Relaxed surfaces of CdHf (P4/mmm)

Miller indices refer to the conventional cell with roughly a = 3.1 Å, c = 18.2 Å. A slab's termination, or an adsorbate's site, needn't be the most stable one. Unless it was free, the lattice is the bulk crystal's, which may come from another functional.

A (001) slab (4 Cd and 4 Hf atoms), relaxed in r2SCAN with the first 4 atoms held:
8
Lattice="3.0579 0 0 0 3.0579 0 0 0 31.0463" pbc="T T F"
Cd 0 0 6.368
Cd 1.529 1.529 8.539
Hf 0 0 10.829
Hf 1.529 1.529 13.001
Cd 0 0 15.378
Hf 1.529 1.529 17.749
Hf 0 0 19.938
Cd 1.529 1.529 22.151

A (001) slab with O added as an adsorbate (16 Cd, 16 Hf and 1 O atoms), relaxed in r2SCAN with the first 16 atoms held:
33
Lattice="6.1158 0 0 0 6.1158 0 0 0 31.0463" pbc="T T F"
Cd 0 0 6.368
Cd 3.058 0 6.368
Cd 0 3.058 6.368
Cd 3.058 3.058 6.368
Cd 1.529 1.529 8.539
Cd 4.587 1.529 8.539
Cd 1.529 4.587 8.539
Cd 4.587 4.587 8.539
Hf 0 0 10.829
Hf 3.058 0 10.829
Hf 0 3.058 10.829
Hf 3.058 3.058 10.829
Hf 1.529 1.529 13.001
Hf 4.587 1.529 13.001
Hf 1.529 4.587 13.001
Hf 4.587 4.587 13.001
Cd 0 0 15.382
Cd 3.058 0 15.389
Cd 0 3.058 15.389
Cd 3.058 3.058 15.38
Hf 1.531 1.531 17.774
Hf 4.585 1.531 17.774
Hf 1.531 4.585 17.774
Hf 4.585 4.585 17.774
Hf 3.058 0 19.891
Hf 0 3.058 19.891
Hf 3.058 3.058 19.939
Hf 0 0 20.056
O 0 0 22.178
Cd 1.629 1.629 22.26
Cd 4.487 1.629 22.26
Cd 1.629 4.487 22.26
Cd 4.487 4.487 22.26

A (001) slab with O added as an adsorbate (16 Cd, 16 Hf and 1 O atoms), relaxed in r2SCAN with the first 16 atoms held:
33
Lattice="6.1158 0 0 0 6.1158 0 0 0 31.0463" pbc="T T F"
Cd 1.529 1.529 6.367
Cd 4.587 1.529 6.367
Cd 1.529 4.587 6.367
Cd 4.587 4.587 6.367
Hf 0 0 8.589
Hf 3.058 0 8.589
Hf 0 3.058 8.589
Hf 3.058 3.058 8.589
Hf 1.529 1.529 10.777
Hf 4.587 1.529 10.777
Hf 1.529 4.587 10.777
Hf 4.587 4.587 10.777
Cd 0 0 13.161
Cd 3.058 0 13.161
Cd 0 3.058 13.161
Cd 3.058 3.058 13.161
Hf 1.53 1.532 15.545
Hf 4.59 1.529 15.55
Hf 1.526 4.593 15.55
Hf 4.586 4.589 15.552
Hf 0.003 0.007 17.716
Hf 3.05 0.012 17.709
Hf 0.008 3.053 17.709
Hf 3.058 3.062 17.733
Cd 4.571 1.525 20.021
Cd 1.551 1.554 19.997
Cd 1.515 4.574 20.022
Cd 4.568 4.577 20.089
Cd 0.147 0.171 22.236
O 4.731 4.751 22.375
Cd 4.987 2.626 22.802
Cd 2.609 5.023 22.791
Cd 2.1 2.139 23.023
